Relaxed surfaces of GeSiBr (P-3m1)

Miller indices refer to the conventional cell with roughly a = 4.0 Å, c = 22.9 Å. A slab's termination, or an adsorbate's site, needn't be the most stable one. Unless it was free, the lattice is the bulk crystal's, which may come from another functional.

A (0001) slab (4 Br, 4 Ge and 4 Si atoms), relaxed in r2SCAN+rVV10 with the first 6 atoms held:
12
Lattice="3.9404 0 0 -1.9702 3.4125 0 0 0 33.7663" pbc="T T F"
Br 0 2.275 12.128
Br 0 0 15.098
Si 0 0 17.328
Ge 1.97 1.137 18.09
Ge 1.97 1.137 20.536
Ge 0 2.275 21.378
Br 1.97 1.137 6.952
Si 1.97 1.137 9.185
Si 0 2.275 9.892
Ge 0 2.275 23.824
Si 0 0 24.586
Br 0 0 26.813

A (10-11) slab (16 Br, 16 Ge and 16 Si atoms), relaxed in r2SCAN+rVV10:
48
Lattice="3.9404 0 0 1.9702 23.0897 0 0 0 27.1224" pbc="T T F"
Br 1.97 18.588 6.198
Ge 1.97 0.953 7.508
Ge 3.94 21.548 7.485
Si 1.97 20.164 7.774
Br 3.94 4.225 8.026
Si 3.94 10.674 8.029
Br 3.94 12.907 8.147
Br 1.97 7.645 8.742
Si 3.94 2.159 8.898
Si 1.97 9.863 9.01
Ge 3.94 22.551 9.866
Ge 1.97 19.264 10.031
Ge 1.97 1.898 10.356
Br 3.94 16.042 10.36
Ge 1.97 21.563 10.823
Si 3.94 18.211 10.896
Si 1.97 10.364 11.338
Br 1.97 12.591 11.488
Br 3.94 7.341 12.165
Si 3.94 9.563 12.398
Si 1.97 2.133 12.787
Br 1.97 4.336 13.123
Ge 1.97 21.908 13.181
Ge 3.94 18.373 13.325
Ge 3.94 1.187 13.797
Ge 3.94 20.741 13.942
Br 1.97 15.224 14
Si 1.97 17.427 14.335
Si 3.94 9.996 14.724
Br 3.94 12.219 14.957
Br 1.97 6.968 15.635
Si 1.97 9.195 15.784
Si 3.94 1.348 16.226
Ge 3.94 21.086 16.3
Br 3.94 3.518 16.762
Ge 1.97 17.662 16.767
Ge 1.97 0.295 17.091
Ge 1.97 20.098 17.257
Si 1.97 9.697 18.112
Si 3.94 17.4 18.224
Br 1.97 11.914 18.381
Br 3.94 6.652 18.975
Si 3.94 8.885 19.093
Br 3.94 15.334 19.096
Si 3.94 22.485 19.348
Ge 1.97 18.606 19.615
Ge 1.97 21.101 19.637
Br 1.97 0.972 20.924

A (01-11) slab (32 Br, 32 Ge and 32 Si atoms), relaxed in r2SCAN+rVV10 with the first 36 atoms held:
96
Lattice="7.8808 0 0 -1.9702 23.0897 0 0 0 27.4" pbc="T T F"
Si 0 20.005 11.807
Si 3.94 20.005 11.807
Si 1.97 11.783 11.885
Si 5.911 11.783 11.885
Ge 0 3.508 11.971
Ge 3.94 3.508 11.971
Br 0 17.799 12.136
Br 3.94 17.799 12.136
Br 1.97 9.573 12.215
Br 5.911 9.573 12.215
Ge 0 1.088 12.333
Ge 3.94 1.088 12.333
Ge 1.97 0.425 13.582
Ge 5.911 0.425 13.582
Br 1.97 15.03 13.7
Br 5.911 15.03 13.7
Br 0 6.804 13.779
Br 3.94 6.804 13.779
Ge 0 21.095 13.944
Ge 3.94 21.095 13.944
Si 1.97 12.819 14.03
Si 5.911 12.819 14.03
Si 0 4.598 14.109
Si 3.94 4.598 14.109
Si 1.97 20.509 15.181
Si 5.911 20.509 15.181
Ge 1.97 4.012 15.346
Ge 5.911 4.012 15.346
Si 0 12.288 15.26
Si 3.94 12.288 15.26
Br 1.97 18.303 15.511
Br 5.911 18.303 15.511
Br 0 10.077 15.59
Br 3.94 10.077 15.59
Ge 1.97 1.593 15.708
Ge 5.911 1.593 15.708
Br 0.028 1.881 5.59
Br 3.963 5.4 6.666
Si 3.951 3.099 6.784
Br 1.971 13.963 7.047
Ge -0.011 21.516 7.027
Si 0.045 2.774 7.615
Br 1.937 18.099 7.638
Br 5.934 18.098 7.625
Si 1.97 11.853 7.701
Si 5.906 12.582 7.798
Ge 3.933 21.302 7.851
Si 1.781 20.267 8.174
Si 6.081 20.26 8.177
Ge 2.207 2.766 8.526
Ge 5.722 2.812 8.499
Si 4.11 11.244 8.512
Si -0.172 11.254 8.512
Ge 1.96 0.26 8.822
Br -0.045 9.044 8.806
Br 3.977 9.031 8.783
Ge 5.915 0.377 9.01
Br 1.963 6.123 10.124
Br 5.922 6.132 10.135
Br 0.019 14.54 10.34
Br 3.922 14.534 10.337
Ge -1.919 22.996 10.279
Ge 1.917 23.001 10.275
Ge 1.975 20.593 10.58
Ge 5.905 20.589 10.581
Si 1.972 3.946 10.657
Si 5.911 3.955 10.662
Si 0 12.328 10.663
Si 3.941 12.322 10.662
Ge -0.001 0.935 16.896
Ge 3.97 0.899 16.952
Br 0.007 15.503 17.172
Br 3.938 15.502 17.166
Ge 1.876 21.578 17.304
Ge 5.887 21.615 17.322
Br 1.85 7.119 17.403
Si 0.01 13.286 17.406
Si 3.932 13.285 17.406
Br 5.849 7.07 17.471
Si 5.686 4.829 17.638
Si 2.062 4.889 17.62
Ge -0.054 3.992 18.373
Si 1.971 12.717 18.577
Si 5.912 12.728 18.573
Si 3.86 21.608 18.623
Si -0.053 21.615 18.738
Br 1.975 10.536 18.999
Br 5.912 10.564 19.045
Ge 3.557 1.963 19.189
Ge 3.85 4.465 19.236
Ge 0.019 1.755 19.253
Ge 5.658 0.812 19.457
Br -0.025 19.707 19.921
Ge 1.896 0.468 20.343
Br 3.938 20.168 20.32
Br 5.911 13.925 20.445

A (01-13) slab (32 Br, 32 Ge and 32 Si atoms), relaxed in r2SCAN+rVV10 with the first 36 atoms held:
96
Lattice="7.8808 0 0 -1.9702 25.0259 0 0 0 26.3555" pbc="T T F"
Br 1.97 16.039 10.936
Br 5.911 16.039 10.936
Si 1.97 4.708 11.029
Si 5.911 4.708 11.029
Br 1.97 10.383 10.978
Br 5.911 10.383 10.978
Ge 0 0.547 11.648
Ge 3.94 0.547 11.648
Br 1.97 19.679 11.797
Br 5.911 19.679 11.797
Si 1.97 13.999 11.85
Si 5.911 13.999 11.85
Ge 0 4.477 12.379
Ge 3.94 4.477 12.379
Ge 1.97 23.341 12.649
Ge 5.911 23.341 12.649
Br 0 8.139 13.231
Br 3.94 8.139 13.231
Si 0 13.819 13.178
Si 3.94 13.819 13.178
Ge 0 2.245 13.38
Ge 3.94 2.245 13.38
Br 0 17.435 14.05
Br 3.94 17.435 14.05
Si 0 23.11 13.999
Si 3.94 23.11 13.999
Si 0 6.104 14.143
Si 3.94 6.104 14.143
Br 0 11.779 14.092
Br 3.94 11.779 14.092
Ge 1.97 1.943 14.762
Ge 5.911 1.943 14.762
Br 0 21.075 14.911
Br 3.94 21.075 14.911
Si 0 15.395 14.964
Si 3.94 15.395 14.964
Br 0 3.399 5.956
Br 3.948 3.954 6.149
Si 0.544 11.025 6.808
Ge 4.054 0.206 6.95
Br 3.577 10.964 7.374
Si 3.282 20.41 7.641
Br 0.02 14.565 7.732
Br 3.954 14.558 7.749
Br 0.029 9.059 7.792
Ge 0.077 0.126 7.871
Si 3.972 2.568 7.914
Si 0.031 2.592 8.034
Br 4.184 18.372 8.086
Br 0.083 18.256 8.285
Ge 0.28 24.261 8.405
Si 1.175 20.143 8.52
Ge 3.842 24.251 8.485
Si 0.042 12.519 8.673
Si 3.908 12.651 8.871
Ge 2.034 3.041 9.272
Ge 5.899 3.039 9.275
Ge 3.92 21.951 9.436
Ge 0.048 22.02 9.492
Br 1.965 6.702 10.028
Br 5.912 6.706 10.033
Si 5.97 12.412 10.049
Si 1.915 12.443 10.116
Ge 1.954 0.833 10.301
Ge 5.918 0.845 10.327
Si 5.903 21.71 10.822
Si 2.021 21.777 10.901
Ge 5.902 5.825 15.481
Ge 1.958 5.876 15.462
Ge 0.033 24.726 15.724
Ge 3.916 24.777 15.816
Si 2.013 15.237 16.282
Si 5.868 15.253 16.284
Ge 1.999 3.647 16.442
Ge 5.938 3.597 16.497
Si -1.915 24.818 17.103
Si 1.918 24.775 17.213
Br 1.968 13.273 17.347
Br 5.912 13.297 17.366
Br 1.738 18.883 17.423
Br 6.085 18.926 17.41
Br 2.027 9.126 17.481
Br 5.945 9.12 17.515
Si 6.076 6.892 17.644
Si 1.828 6.905 17.655
Si 2.676 16.9 17.83
Si 5.194 16.922 17.822
Ge 3.95 3.485 17.903
Ge -0.011 3.833 17.985
Br 1.972 22.769 18.237
Ge 3.949 5.917 18.256
Ge 0.992 1.68 18.356
Br 5.951 23.144 18.591
Ge 3.409 1.322 19.123
Ge 0.02 6.111 19.108
Si 3.936 17.233 19.716
